Relaxed structures: Pnnm CuSe2(010) on R-3m Bi(01-12)

7 cells of CuSe2(010) on 6 of Bi(01-12), with [102] along [2-1-10]; the film is strained by +2.5% and −3.1% in the plane and +0.9% along its normal. The learned potential PET-MAD placed the film on the substrate, for up to three pairs of terminations. DFT then relaxed up to 6 Å on each side of the interface, with the rest of the substrate held and the rest of the film rigid, and the same atoms of each slab alone.

The interface (48 Bi, 28 Cu and 56 Se atoms), relaxed in r2SCAN+rVV10:
132
Lattice="-9.0474 0 0 -4.5237 -14.3748 0 0 0 38.4" pbc="T T F"
Bi -9.057 -11.348 7.489
Bi -4.533 -11.348 7.489
Bi -9.057 -6.556 7.489
Bi -4.533 -6.556 7.489
Bi -9.057 -1.764 7.489
Bi -4.533 -1.764 7.489
Bi -11.318 -14.119 7.551
Bi -6.794 -14.119 7.551
Bi -11.318 -9.327 7.551
Bi -6.794 -9.327 7.551
Bi -6.794 -4.536 7.551
Bi -2.271 -4.536 7.551
Bi -11.317 -13.824 10.602
Bi -6.793 -13.824 10.602
Bi -9.055 -11.765 10.565
Bi -4.531 -11.765 10.565
Bi -11.317 -9.033 10.602
Bi -6.793 -9.033 10.602
Bi -9.055 -6.973 10.565
Bi -4.531 -6.973 10.565
Bi -6.793 -4.241 10.602
Bi -2.27 -4.241 10.602
Bi -9.055 -2.182 10.565
Bi -4.531 -2.182 10.565
Bi -6.8 -14.177 13.903
Bi -9.044 -11.449 13.878
Bi -9.035 -6.654 13.928
Bi -9.024 -1.843 13.947
Bi -4.498 -11.466 14.036
Bi -11.315 -9.387 14.034
Bi -6.794 -9.404 14.009
Bi -2.268 -4.59 13.975
Bi -4.501 -1.866 13.983
Bi -11.298 -14.16 14.08
Bi -4.508 -6.662 14.075
Bi -6.795 -4.589 14.117
Bi -6.756 -13.819 17.024
Bi -9.076 -11.774 17.01
Bi -9.022 -7.001 16.988
Bi -2.257 -4.288 17.035
Bi -9.103 -2.202 17.028
Bi -11.292 -13.879 17.146
Bi -4.502 -11.784 17.096
Bi -6.759 -9.065 17.066
Bi -11.281 -9.048 17.134
Bi -4.524 -6.995 17.133
Bi -4.538 -2.238 17.079
Bi -6.825 -4.261 17.179
Se -9.71 -11.908 20.013
Se -3.862 -9.795 20.009
Se -10.371 -5.709 20.015
Se -4.529 -3.644 20.03
Se -7.754 -1.566 20.029
Se -6.52 -13.982 20.067
Se -7.117 -7.687 20.074
Cu -12.037 -11.965 20.91
Cu -6.201 -9.868 20.886
Cu -9.457 -7.834 20.93
Cu -3.632 -5.799 20.938
Cu -6.85 -3.725 20.916
Cu -1.025 -1.718 20.939
Cu -8.82 -14.035 20.986
Se -5.414 -12.186 21.166
Se -8.63 -10.129 21.16
Se -9.28 -4.015 21.244
Se -11.236 -14.265 21.344
Se -2.831 -8.105 21.303
Se -3.46 -1.976 21.305
Se -6.048 -6.021 21.355
Se -11.527 -11.162 23.229
Se -5.719 -9.115 23.229
Se -6.378 -2.945 23.247
Se -8.3 -13.206 23.259
Se -8.954 -7.062 23.254
Se -3.132 -5.001 23.253
Se -0.56 -0.891 23.253
Cu -3.321 -8.898 23.931
Cu -7.196 -0.673 23.94
Cu -5.906 -13.008 23.979
Cu -9.146 -10.958 23.986
Cu -6.545 -6.844 23.953
Cu -9.783 -4.79 23.951
Cu -3.975 -2.739 23.961
Se -12.55 -12.774 24.586
Se -6.734 -10.731 24.579
Se -9.965 -8.688 24.595
Se -4.138 -6.625 24.608
Se -7.387 -4.567 24.599
Se -1.565 -2.518 24.602
Se -4.79 -0.461 24.608
Se -6.41 -13.808 26.407
Se -9.641 -11.754 26.407
Se -3.825 -9.701 26.407
Se -7.056 -7.647 26.407
Se -10.288 -5.594 26.407
Se -4.471 -3.54 26.407
Se -7.703 -1.487 26.407
Cu -8.816 -14.039 27.137
Cu -12.048 -11.986 27.137
Cu -6.231 -9.932 27.137
Cu -9.463 -7.879 27.137
Cu -3.647 -5.825 27.137
Cu -6.878 -3.772 27.137
Cu -1.062 -1.718 27.137
Se -11.226 -14.269 27.786
Se -5.409 -12.216 27.786
Se -8.64 -10.162 27.786
Se -2.824 -8.108 27.786
Se -6.056 -6.055 27.786
Se -9.287 -4.001 27.786
Se -3.471 -1.948 27.786
Se -8.354 -13.309 29.687
Se -11.586 -11.255 29.687
Se -5.769 -9.202 29.687
Se -9.001 -7.148 29.687
Se -3.185 -5.095 29.687
Se -6.416 -3.041 29.687
Se -0.6 -0.988 29.687
Cu -5.886 -12.981 30.085
Cu -9.117 -10.928 30.085
Cu -3.301 -8.874 30.085
Cu -6.532 -6.821 30.085
Cu -9.763 -4.767 30.085
Cu -3.947 -2.714 30.085
Cu -7.178 -0.66 30.085
Se -12.62 -12.899 30.998
Se -6.804 -10.846 30.998
Se -10.035 -8.792 30.998
Se -4.219 -6.739 30.998
Se -7.45 -4.685 30.998
Se -1.634 -2.632 30.998
Se -4.865 -0.578 30.998

The strained slab of Pnnm CuSe2(010) alone (28 Cu and 56 Se atoms), relaxed in r2SCAN+rVV10:
84
Lattice="-9.0474 0 0 -4.5237 -14.3748 0 0 0 24" pbc="T T F"
Se -6.471 -13.905 6.483
Se -9.702 -11.852 6.483
Se -3.886 -9.798 6.483
Se -7.118 -7.744 6.483
Se -10.349 -5.691 6.483
Se -4.532 -3.637 6.483
Se -7.764 -1.584 6.483
Cu -8.78 -13.976 7.38
Cu -12.011 -11.923 7.38
Cu -6.195 -9.869 7.38
Cu -9.426 -7.815 7.38
Cu -3.61 -5.762 7.38
Cu -6.841 -3.708 7.38
Cu -1.025 -1.655 7.38
Se -11.22 -14.252 7.699
Se -5.404 -12.199 7.699
Se -8.635 -10.145 7.699
Se -2.819 -8.092 7.699
Se -6.05 -6.038 7.699
Se -9.282 -3.985 7.699
Se -3.466 -1.931 7.699
Se -8.292 -13.194 9.704
Se -11.523 -11.141 9.703
Se -5.707 -9.088 9.703
Se -8.938 -7.034 9.703
Se -3.122 -4.981 9.704
Se -6.353 -2.927 9.704
Se -0.537 -0.873 9.704
Cu -5.894 -12.986 10.417
Cu -9.125 -10.932 10.417
Cu -3.309 -8.878 10.417
Cu -6.54 -6.825 10.417
Cu -9.772 -4.771 10.417
Cu -3.955 -2.718 10.417
Cu -7.186 -0.664 10.417
Se -12.534 -12.761 11.054
Se -6.718 -10.707 11.054
Se -9.95 -8.654 11.054
Se -4.133 -6.6 11.054
Se -7.365 -4.547 11.054
Se -1.548 -2.493 11.054
Se -4.779 -0.44 11.054
Se -6.392 -13.786 12.854
Se -9.623 -11.733 12.854
Se -3.807 -9.679 12.854
Se -7.038 -7.626 12.854
Se -10.269 -5.572 12.854
Se -4.453 -3.519 12.854
Se -7.684 -1.465 12.854
Cu -8.798 -14.018 13.584
Cu -12.029 -11.964 13.584
Cu -6.213 -9.911 13.584
Cu -9.444 -7.857 13.584
Cu -3.628 -5.804 13.584
Cu -6.859 -3.75 13.584
Cu -1.043 -1.697 13.584
Se -11.207 -14.248 14.233
Se -5.391 -12.194 14.233
Se -8.622 -10.141 14.233
Se -2.806 -8.087 14.233
Se -6.037 -6.034 14.233
Se -9.268 -3.98 14.233
Se -3.452 -1.927 14.233
Se -8.336 -13.287 16.135
Se -11.567 -11.234 16.135
Se -5.751 -9.18 16.135
Se -8.982 -7.127 16.135
Se -3.166 -5.073 16.135
Se -6.397 -3.02 16.135
Se -0.581 -0.966 16.135
Cu -5.867 -12.96 16.532
Cu -9.098 -10.906 16.532
Cu -3.282 -8.853 16.532
Cu -6.513 -6.799 16.532
Cu -9.744 -4.746 16.532
Cu -3.928 -2.692 16.532
Cu -7.159 -0.639 16.532
Se -12.601 -12.878 17.446
Se -6.785 -10.824 17.446
Se -10.016 -8.771 17.446
Se -4.2 -6.717 17.446
Se -7.431 -4.664 17.446
Se -1.615 -2.61 17.446
Se -4.846 -0.557 17.446
